Relaxed structures from a DFT study of these cases:
- an O vacancy with added NH near the interface of amorphous SiO2 on amorphous InGaZnO4
- an O vacancy near the interface of amorphous SiO2 on amorphous InGaZnO4

They can include metastable forms and reference structures, such as a clean host or a free molecule. Learned potentials proposed many of the starting structures, and made any amorphous part.

A periodic cell (Ga20HIn20NO149Si35Zn20, charge +1, net moment 1 μB), relaxed in HSE06:
246
Lattice="11 0 0 0 11 0 0 0 26.3236" pbc="T T T"
O 6.868 4.547 0.005
Si 9.317 10.084 0.085
O 4.731 10.305 0.078
O 7.624 9.964 0.176
O 9.755 0.55 0.429
O 6.705 1.891 0.407
O 1.568 7.475 0.538
Zn 8.837 2.149 0.568
O 4.642 3.756 0.575
Zn 0.44 5.8 0.589
Ga 6.27 0.149 0.721
O 2.153 2.479 0.74
O 2.096 10.414 0.831
In 5.403 5.796 0.93
O 9.537 6.038 1.016
O 6.66 7.453 1.128
O 10.008 9.044 1.151
In 8.635 7.61 1.874
Ga 0.943 8.744 1.897
Zn 3.011 3.862 1.969
In 1.893 0.994 2.21
O 9.08 3.207 2.169
O 1.064 4.725 2.194
O 6.053 10.793 2.493
O 4.33 5.41 2.688
Zn 4.61 9.398 2.715
Ga 10.707 3.601 2.867
O 2.727 8.471 2.852
O 10.986 7.503 3.09
O 0.747 10.263 3.144
O 6.018 2.837 3.219
O 0.474 2.018 3.368
Zn 7.874 2.461 3.424
O 3.503 10.945 3.361
O 3.156 2.542 3.454
O 8.175 8.556 3.66
Ga 5.555 4.508 3.808
Zn 3.677 6.998 3.753
O 7.02 5.61 3.93
Zn 0.817 5.915 3.87
Zn 7.411 10.303 3.859
In 5.032 1.208 4.018
O 8.558 0.841 4.249
Ga 2.241 9.842 4.168
O 5.149 8.231 4.269
O 10.367 4.526 4.498
In 10.638 0.619 4.68
Zn 6.848 7.403 4.838
In 9.962 8.165 4.778
O 2.417 6.149 4.942
Ga 2.557 2.212 5.168
O 6.17 10.913 5.289
O 1.745 0.575 5.433
In 8.424 4.939 5.353
O 4.766 4.588 5.471
O 7.287 3.18 5.654
O 2.654 9.023 5.727
O 10.576 9.832 5.729
O 8.596 6.954 5.837
O 4.257 1.889 5.93
Zn 5.051 9.325 5.976
O 0.187 7.017 6.12
O 10.07 1.876 6.323
O 1.869 3.556 6.28
Zn 10.866 3.66 6.323
Ga 3.15 4.987 6.285
In 7.89 1.248 6.359
Ga 1.894 7.529 6.505
Ga 5.648 3.524 6.751
O 6.231 7.968 6.96
O 9.424 4.776 7.282
In 2.028 10.498 7.264
O 3.005 6.392 7.447
O 8.21 10.519 7.433
Ga 10 6.621 7.511
Ga 4.526 0.997 7.649
Zn 10.068 9.823 7.604
O 4.267 10.18 7.587
O 6.137 1.858 7.685
O 6.542 4.892 7.761
O 3.979 3.895 7.896
Ga 7.537 8.871 7.866
O 1.579 8.631 8.183
O 2.783 1.259 8.28
Zn 10.353 1.659 8.32
O 9.211 8.127 8.281
O 0.341 0.006 8.433
Ga 2.379 3.038 8.439
Zn 5.675 6.658 8.364
O 8.477 2.215 8.555
Ga 7.974 4.028 8.594
O 0.551 3.253 8.742
O 0.354 6.151 8.789
In 2.273 6.97 9.385
Ga 6.836 1.492 9.526
O 4.33 7.684 9.492
O 6.854 9.186 9.57
Ga 10.786 4.666 9.685
In 4.763 9.645 9.723
O 5.075 0.716 9.777
Zn 4.833 4.12 9.756
O 8.947 4.931 9.902
O 6.61 3.315 10.034
Zn 0.922 9.627 9.95
O 3.11 3.055 10.252
O 6.298 6.223 10.384
O 3.528 5.583 10.527
O 2.842 10.111 10.745
O 10.255 10.32 10.736
In 3.094 1.124 10.868
In 8.385 9.509 10.883
O 7.711 0.788 11.055
Ga 7.942 5.949 11.127
O 1.392 8.005 11.1
O 0.58 4.999 11.317
Ga 4.771 6.796 11.262
O 9.884 2.604 11.427
Zn 2.464 4.326 11.547
O 9.003 7.375 11.616
Ga 10.495 0.888 11.684
In 7.864 2.83 11.824
O 1.242 1.433 11.921
O 4.746 8.512 12.071
In 0.16 6.889 12.347
O 5.715 2.607 12.507
N 7.63 4.802 12.606
Zn 10.937 3.763 12.704
In 2.693 8.95 12.708
O 7.516 9.428 12.771
O 3.599 1.076 12.978
O 4.497 5.81 13.062
H 8.424 4.936 13.223
O 9.912 0.024 13.294
Zn 7.878 0.277 13.349
O 2.349 4.304 13.44
Si 5.064 1.465 13.496
O 2.147 6.984 13.461
Zn 8.507 7.914 13.56
Ga 5.745 9.165 13.561
O 5.918 0.127 13.67
O 10.265 5.462 13.651
O 10.412 8.386 13.666
In 5.931 4.459 13.834
O 1.331 10.212 13.829
O 8.251 2.097 13.937
Si 3.047 5.696 13.91
In 1.72 1.422 13.98
Si 10.757 9.888 14.119
O 10.909 2.557 14.2
O 6.687 7.787 14.493
O 4.059 9.243 14.524
O 5.136 2.626 14.648
Si 9.464 2.494 14.952
Si 9.813 5.423 15.209
O 8.693 6.607 15.407
O 9.122 3.994 15.483
O 3.437 5.665 15.483
O 6.362 5.319 15.573
Si 7.055 6.731 15.691
O 10.25 10.028 15.652
O 2.339 1.816 15.82
Si 4.058 9.633 16.119
O 9.624 1.513 16.214
O 0.077 5.643 16.152
O 5.327 10.613 16.302
O 2.731 10.38 16.641
O 7.837 10.704 16.597
Si 9.426 10.978 16.671
O 4.383 3.689 16.992
Si 3.616 5.1 16.997
Si 2.502 0.929 17.133
O 6.747 7.349 17.141
O 4.313 8.364 17.055
Si 6.452 0.172 17.301
O 6.269 1.779 17.394
O 2.129 4.936 17.633
Si 0.605 5.469 17.66
Si 5.318 7.439 17.912
O 3.765 1.404 18.042
Si 4.929 2.523 17.953
O 4.514 6.046 17.967
O 1.219 1.014 18.098
O 9.958 10.721 18.161
O 0.547 6.951 18.303
O 10.629 4.479 18.488
O 6.348 10.553 18.785
Si 10.941 0.694 19.006
O 10.071 2.023 19.3
O 5.309 3.128 19.402
O 5.72 8.061 19.356
O 2.559 8.041 19.648
Si 10.351 3.53 19.771
Si 1.099 7.346 19.755
Si 5.801 9.585 19.946
O 0.394 0.004 20.38
O 4.272 9.909 20.372
O 3.109 4.056 20.467
O 0.112 8.387 20.494
O 1.248 5.998 20.618
O 0.66 3.468 20.704
Si 4.687 3.862 20.683
O 9.115 4.077 20.681
O 5.286 5.352 20.895
Si 3.281 8.762 20.912
Si 1.743 4.56 21.131
Si 0.587 9.711 21.312
O 6.665 9.763 21.285
O 4.02 7.611 21.785
O 2.128 9.498 21.765
O 4.952 2.992 22.013
Si 5.007 6.378 22.11
Si 8.81 3.954 22.265
O 7.526 3.024 22.529
O 6.452 6.962 22.48
O 1.898 4.696 22.724
O 10.752 9.887 22.657
O 8.881 8.048 22.838
Si 6.7 10.361 22.806
O 6.034 0.83 22.892
Si 6.094 2.426 22.997
O 10.142 3.42 23.006
O 8.533 5.41 22.97
O 8.275 10.603 23.121
Si 7.86 6.87 23.219
O 4.361 5.519 23.35
Si 9.399 9.491 23.395
Si 2.911 5.03 23.919
O 6.038 9.374 23.874
O 5.77 2.894 24.519
Si 10.549 3.449 24.575
O 0.708 2.359 24.846
O 2.953 3.667 24.808
O 2.369 6.317 24.755
O 7.612 6.907 24.832
O 9.697 9.438 24.973
O 2.947 0.896 25.134
O 2.827 9.066 25.093
O 10.875 4.936 25.178
O 9.112 3.188 25.319
Si 2.219 2.346 25.442
In 6.199 8.429 25.634
In 8.698 5.267 25.666
Si 2.76 7.558 25.722
Si 3.137 10.458 25.908
Si 5.939 3.212 26.091
O 4.315 7.27 26.195

A periodic cell (Ga20HIn20NO149Si35Zn20), relaxed in HSE06:
246
Lattice="11 0 0 0 11 0 0 0 26.3236" pbc="T T T"
O 4.763 10.324 0.007
Si 9.312 10.083 0.089
O 7.622 9.971 0.176
O 9.755 0.556 0.391
O 6.714 1.901 0.406
O 1.558 7.5 0.522
Zn 8.842 2.155 0.584
O 4.647 3.768 0.555
Zn 0.439 5.813 0.587
Ga 6.273 0.162 0.715
O 2.17 2.508 0.719
O 2.141 10.46 0.81
In 5.396 5.804 0.918
O 9.533 6.056 0.995
O 6.656 7.456 1.112
O 9.998 9.055 1.167
In 8.624 7.609 1.876
Ga 0.93 8.728 1.917
Zn 2.994 3.882 1.976
In 1.904 1.014 2.195
O 9.047 3.225 2.173
O 1.048 4.738 2.187
O 6.043 10.784 2.475
O 4.314 5.414 2.672
Zn 4.609 9.393 2.734
O 2.715 8.473 2.845
Ga 10.684 3.613 2.857
O 10.969 7.494 3.089
O 0.745 10.263 3.117
O 5.987 2.842 3.187
O 0.434 2.009 3.301
O 3.506 10.945 3.348
O 3.119 2.539 3.436
Zn 7.852 2.501 3.466
O 8.164 8.563 3.649
Ga 5.544 4.511 3.795
Zn 3.657 6.998 3.753
O 7.007 5.614 3.917
Zn 0.797 5.91 3.897
Zn 7.406 10.311 3.854
In 5.03 1.207 4.012
O 8.55 0.849 4.24
Ga 2.232 9.863 4.162
O 5.135 8.217 4.268
O 10.35 4.531 4.487
In 10.633 0.627 4.647
Zn 6.837 7.405 4.844
In 9.949 8.176 4.775
O 2.41 6.145 4.94
Ga 2.553 2.212 5.169
O 6.155 10.895 5.264
O 1.734 0.567 5.389
In 8.405 4.955 5.369
O 4.75 4.584 5.455
O 7.294 3.175 5.584
O 2.624 9.022 5.712
O 10.558 9.848 5.715
O 8.582 6.968 5.816
O 4.252 1.891 5.897
Zn 5.053 9.322 5.975
O 0.183 7.026 6.106
O 1.858 3.569 6.247
O 10.107 1.87 6.301
Zn 10.866 3.665 6.317
Ga 3.14 4.984 6.29
In 7.929 1.268 6.359
Ga 1.887 7.535 6.517
Ga 5.64 3.531 6.734
O 6.224 7.962 6.965
In 1.988 10.496 7.249
O 9.45 4.798 7.267
O 2.994 6.391 7.448
O 8.178 10.519 7.434
Ga 10.012 6.632 7.509
Ga 4.496 0.985 7.638
O 6.122 1.851 7.603
Zn 10.041 9.833 7.592
O 4.241 10.164 7.559
O 6.583 4.918 7.665
O 3.979 3.897 7.898
Ga 7.525 8.862 7.884
O 2.734 1.271 8.157
O 1.582 8.633 8.183
Zn 10.356 1.668 8.336
O 9.213 8.133 8.252
O 8.478 2.242 8.436
Zn 5.692 6.639 8.384
O 0.307 10.992 8.448
Ga 2.385 3.023 8.465
Ga 7.96 4.042 8.589
O 0.556 3.263 8.746
O 0.366 6.17 8.784
Ga 6.792 1.511 9.406
In 2.286 6.98 9.399
O 4.34 7.657 9.504
O 6.841 9.142 9.588
O 5.019 0.728 9.668
Ga 10.78 4.689 9.659
In 4.742 9.636 9.693
Zn 4.821 4.091 9.811
O 6.619 3.33 9.924
O 8.949 4.922 9.891
Zn 0.927 9.649 9.989
O 3.115 3.015 10.255
O 6.287 6.158 10.4
O 3.496 5.562 10.556
O 2.858 10.132 10.747
O 7.674 0.744 10.819
In 8.342 9.716 10.88
O 10.31 10.342 10.858
In 3.178 1.126 11.026
O 1.394 7.992 11.103
Ga 7.926 5.865 11.181
O 0.538 4.97 11.326
Ga 4.776 6.746 11.301
O 9.789 2.487 11.458
Zn 2.386 4.291 11.524
O 9.002 7.284 11.651
In 7.746 2.66 11.831
Ga 10.601 0.878 11.865
O 1.298 1.582 12.016
O 4.746 8.477 12.081
O 5.707 2.415 12.296
In 0.122 6.897 12.349
Zn 10.674 3.779 12.622
N 7.595 4.664 12.616
In 2.7 8.903 12.735
O 7.559 9.491 12.784
O 3.619 1.084 13.097
O 4.53 5.718 13.071
H 8.364 4.807 13.259
O 9.943 0.015 13.428
O 2.158 6.853 13.411
Si 5.136 1.521 13.531
O 2.44 4.164 13.46
Zn 8.507 7.918 13.499
Ga 5.761 9.188 13.542
O 5.946 0.12 13.717
O 10.224 5.461 13.666
O 10.397 8.357 13.72
Zn 7.924 0.187 13.761
O 1.374 10.097 13.775
In 5.918 4.263 13.907
Si 3.094 5.619 13.905
In 1.941 2.033 14.023
O 8.263 2.07 14.037
O 10.895 2.663 14.181
Si 10.842 9.846 14.166
O 6.718 7.783 14.426
O 4.1 9.197 14.536
O 5.119 2.561 14.742
Si 9.5 2.519 15.001
Si 9.795 5.435 15.231
O 6.342 5.339 15.549
O 3.417 5.621 15.489
O 8.685 6.609 15.467
O 9.122 4.003 15.554
Si 7.041 6.74 15.649
O 10.369 9.998 15.725
O 2.133 1.996 15.994
O 0.089 5.662 16.144
Si 4.076 9.677 16.098
O 9.755 1.522 16.241
O 5.396 10.58 16.311
O 2.766 10.503 16.523
O 7.912 10.764 16.501
Si 9.519 10.985 16.676
Si 3.619 5.112 17.019
O 4.407 3.726 17.07
O 6.687 7.427 17.064
O 4.237 8.443 17.111
Si 2.491 0.984 17.159
Si 6.524 0.18 17.268
O 6.321 1.779 17.41
O 2.13 4.962 17.658
Si 0.611 5.504 17.652
Si 5.29 7.497 17.882
O 3.803 1.408 18.028
Si 4.972 2.519 17.952
O 4.497 6.101 17.959
O 1.291 0.903 18.235
O 9.948 10.738 18.202
O 0.565 6.993 18.292
O 10.622 4.532 18.493
O 6.476 10.538 18.752
Si 10.941 0.692 19.06
O 10.105 2.057 19.285
O 5.748 8.076 19.333
O 5.357 3.09 19.424
O 2.597 8.107 19.608
Si 1.155 7.38 19.729
Si 10.36 3.565 19.76
Si 5.872 9.599 19.909
O 4.346 9.953 20.335
O 0.287 0.027 20.48
O 3.126 3.998 20.46
O 0.17 8.393 20.51
O 1.351 6.024 20.57
O 0.661 3.515 20.701
Si 4.708 3.839 20.678
O 9.119 4.092 20.679
O 5.267 5.349 20.876
Si 3.333 8.82 20.867
Si 1.78 4.575 21.105
Si 0.618 9.717 21.343
O 6.727 9.771 21.258
O 4.048 7.649 21.743
O 2.188 9.574 21.718
O 4.973 2.993 22.026
Si 5.014 6.399 22.075
Si 8.825 3.961 22.263
O 6.473 6.958 22.428
O 7.548 3.024 22.526
O 1.919 4.734 22.698
O 10.838 9.801 22.733
O 8.898 8.034 22.831
Si 6.766 10.36 22.78
O 6.089 0.825 22.884
Si 6.121 2.422 22.998
O 10.156 3.429 23.005
O 8.538 5.41 22.977
O 8.348 10.6 23.085
Si 7.857 6.873 23.207
O 4.37 5.566 23.334
Si 9.436 9.462 23.406
O 6.113 9.359 23.84
Si 2.921 5.069 23.901
O 5.791 2.889 24.516
Si 10.562 3.462 24.575
O 2.369 6.352 24.736
O 0.73 2.379 24.829
O 2.966 3.704 24.786
O 7.591 6.907 24.814
O 9.679 9.401 24.991
O 2.974 0.932 25.102
O 2.83 9.094 25.075
O 10.884 4.952 25.168
O 9.131 3.195 25.326
Si 2.242 2.377 25.425
In 8.699 5.276 25.65
In 6.197 8.449 25.627
Si 2.756 7.589 25.712
Si 3.16 10.492 25.879
Si 5.95 3.22 26.088
O 4.308 7.292 26.189
O 6.875 4.557 26.319

A periodic cell (Ga20In20O150Si35Zn20), relaxed in r2SCAN:
245
Lattice="11 0 0 0 11 0 0 0 26.3236" pbc="T T T"
Si 9.321 10.081 0.112
O 4.76 10.295 0.057
O 7.629 9.968 0.18
O 6.726 1.891 0.411
O 9.765 0.552 0.45
O 1.551 7.476 0.521
Zn 8.843 2.151 0.623
O 4.646 3.75 0.574
Zn 0.453 5.782 0.596
Ga 6.286 0.155 0.736
O 2.168 2.509 0.733
O 2.11 10.435 0.815
In 5.409 5.797 0.934
O 9.547 6.026 0.997
O 6.647 7.47 1.158
O 10.004 9.035 1.179
In 8.637 7.571 1.913
Ga 0.924 8.717 1.91
Zn 3.002 3.881 1.986
In 1.902 1.006 2.203
O 9.043 3.237 2.198
O 1.064 4.734 2.203
O 6.064 10.779 2.498
O 4.31 5.404 2.684
Zn 4.629 9.373 2.714
O 2.718 8.455 2.836
Ga 10.69 3.615 2.875
O 10.961 7.474 3.091
O 0.74 10.245 3.141
O 6.005 2.842 3.169
O 0.448 2.014 3.326
O 3.519 10.928 3.33
O 3.142 2.537 3.447
Zn 7.863 2.488 3.494
O 8.166 8.545 3.687
Ga 5.563 4.51 3.793
Zn 3.67 6.99 3.753
O 7.024 5.628 3.921
Zn 0.804 5.908 3.917
Zn 7.411 10.286 3.876
In 5.041 1.203 4.014
O 8.561 0.824 4.244
Ga 2.253 9.843 4.157
O 5.143 8.214 4.265
O 10.367 4.528 4.513
In 10.648 0.609 4.664
In 9.966 8.178 4.799
O 2.426 6.133 4.939
Zn 6.838 7.401 4.888
Ga 2.566 2.212 5.179
O 6.165 10.882 5.286
O 1.76 0.56 5.396
In 8.405 4.937 5.392
O 4.775 4.582 5.456
O 7.296 3.146 5.579
O 2.66 9.007 5.709
O 10.585 9.839 5.774
O 4.268 1.891 5.921
O 8.602 6.956 5.865
Zn 5.036 9.308 5.977
O 0.202 6.996 6.105
O 10.119 1.86 6.315
O 1.875 3.561 6.28
Zn 10.878 3.654 6.341
Ga 3.166 4.981 6.292
In 7.933 1.234 6.368
Ga 1.904 7.525 6.519
Ga 5.642 3.502 6.74
O 6.221 7.932 6.946
O 9.457 4.768 7.296
In 2.003 10.485 7.255
O 3.031 6.39 7.448
Ga 10.011 6.62 7.509
O 8.175 10.494 7.477
O 6.145 1.823 7.617
Zn 10.046 9.822 7.649
O 4.251 10.139 7.577
Ga 4.516 0.96 7.669
O 6.604 4.906 7.658
O 4.013 3.904 7.906
Ga 7.523 8.82 7.891
O 2.753 1.263 8.202
O 1.577 8.614 8.177
Zn 10.371 1.657 8.348
O 9.223 8.116 8.292
Zn 5.665 6.597 8.367
O 8.5 2.215 8.456
Ga 2.403 3.034 8.453
O 0.327 10.993 8.466
Ga 7.969 4.021 8.604
O 0.565 3.248 8.749
O 0.368 6.15 8.779
Ga 6.833 1.456 9.412
In 2.288 6.958 9.404
O 4.357 7.62 9.492
O 6.845 9.073 9.603
O 5.042 0.704 9.689
Ga 10.779 4.67 9.663
In 4.765 9.601 9.743
Zn 4.848 4.102 9.845
O 6.632 3.289 9.927
O 8.945 4.9 9.93
Zn 0.932 9.643 9.982
O 3.137 3.034 10.249
O 6.271 6.081 10.427
O 3.474 5.555 10.583
O 2.846 10.112 10.736
O 10.314 10.321 10.846
O 7.679 0.685 10.857
In 8.367 9.611 10.901
In 3.149 1.12 10.967
O 1.385 8 11.089
Ga 7.921 5.838 11.218
O 0.534 4.968 11.327
Ga 4.773 6.724 11.32
O 9.769 2.518 11.411
Zn 2.364 4.262 11.533
O 8.958 7.293 11.659
Ga 10.573 0.893 11.809
In 7.737 2.656 11.81
O 1.272 1.594 11.952
O 4.758 8.493 12.039
O 5.708 2.501 12.349
In 0.138 6.903 12.347
Zn 10.568 3.833 12.612
O 7.609 4.639 12.588
In 2.693 8.93 12.724
O 7.573 9.465 12.824
O 3.601 1.101 13.05
O 4.566 5.714 13.078
O 9.921 0.056 13.394
O 2.185 6.862 13.391
Si 5.105 1.528 13.535
O 2.45 4.163 13.462
Ga 5.753 9.191 13.524
O 10.232 5.497 13.644
Zn 8.507 7.886 13.55
O 5.927 0.125 13.653
Zn 7.906 0.203 13.694
O 10.402 8.39 13.685
O 1.365 10.164 13.751
In 5.955 4.213 13.896
Si 3.112 5.618 13.896
In 1.894 2.02 13.979
O 8.209 2.096 14
O 10.851 2.68 14.14
Si 10.828 9.888 14.132
O 6.635 7.746 14.396
O 4.072 9.209 14.506
O 5.093 2.525 14.781
Si 9.455 2.542 14.968
Si 9.751 5.448 15.187
O 8.647 6.644 15.406
O 9.076 4.022 15.527
O 6.35 5.291 15.538
O 3.416 5.641 15.486
Si 6.992 6.724 15.621
O 10.356 10.028 15.693
O 2.106 2.018 15.958
O 0.027 5.677 16.135
Si 4.045 9.687 16.074
O 9.706 1.545 16.211
O 5.371 10.588 16.273
O 2.733 10.515 16.496
O 7.887 10.753 16.475
Si 9.492 0.003 16.647
Si 3.586 5.111 17.013
O 6.642 7.403 17.043
Si 2.464 1.003 17.127
O 4.393 3.736 17.065
O 4.207 8.454 17.094
Si 6.502 0.178 17.242
O 6.31 1.778 17.391
O 2.087 4.941 17.63
Si 0.572 5.501 17.634
Si 4.959 2.519 17.934
Si 5.25 7.497 17.873
O 3.782 1.41 18
O 4.445 6.107 17.969
O 1.259 0.941 18.204
O 9.923 10.755 18.175
O 0.555 6.989 18.284
O 10.587 4.536 18.493
O 6.448 10.531 18.728
Si 10.917 0.706 19.04
O 10.067 2.061 19.293
O 5.723 8.072 19.323
O 5.352 3.078 19.413
O 2.591 8.096 19.606
Si 1.143 7.374 19.723
Si 10.34 3.57 19.766
Si 5.854 9.599 19.899
O 4.328 9.957 20.334
O 3.122 4.008 20.428
O 0.284 0.026 20.45
O 0.153 8.391 20.499
O 1.331 6.022 20.578
O 0.656 3.505 20.691
Si 4.704 3.841 20.663
O 9.116 4.112 20.706
O 5.269 5.351 20.865
Si 3.322 8.815 20.869
Si 1.776 4.568 21.094
Si 0.601 9.72 21.328
O 6.714 9.762 21.252
O 4.049 7.649 21.748
O 2.17 9.566 21.718
O 4.958 3.002 22.023
Si 5.019 6.396 22.073
Si 8.823 3.956 22.29
O 6.484 6.951 22.424
O 7.537 3.022 22.54
O 1.932 4.704 22.691
O 10.815 9.824 22.715
Si 6.74 10.352 22.78
O 6.063 0.82 22.87
O 8.902 8.03 22.86
Si 6.102 2.419 22.997
O 10.157 3.41 23.019
O 8.539 5.398 23.043
O 8.319 10.595 23.103
Si 7.852 6.875 23.236
O 4.383 5.555 23.335
Si 9.429 9.473 23.417
O 6.076 9.352 23.84
Si 2.93 5.053 23.898
O 5.771 2.875 24.521
Si 10.573 3.426 24.59
O 2.368 6.341 24.723
O 0.746 2.342 24.829
O 2.976 3.692 24.793
O 7.573 6.919 24.844
O 9.704 9.428 25.001
O 3 0.919 25.131
O 2.837 9.079 25.082
O 10.909 4.919 25.181
O 9.14 3.157 25.344
Si 2.255 2.365 25.438
In 8.708 5.258 25.637
In 6.182 8.452 25.648
Si 2.754 7.568 25.712
Si 3.159 10.47 25.901
Si 5.948 3.206 26.094
O 4.307 7.273 26.195
O 6.88 4.545 26.316
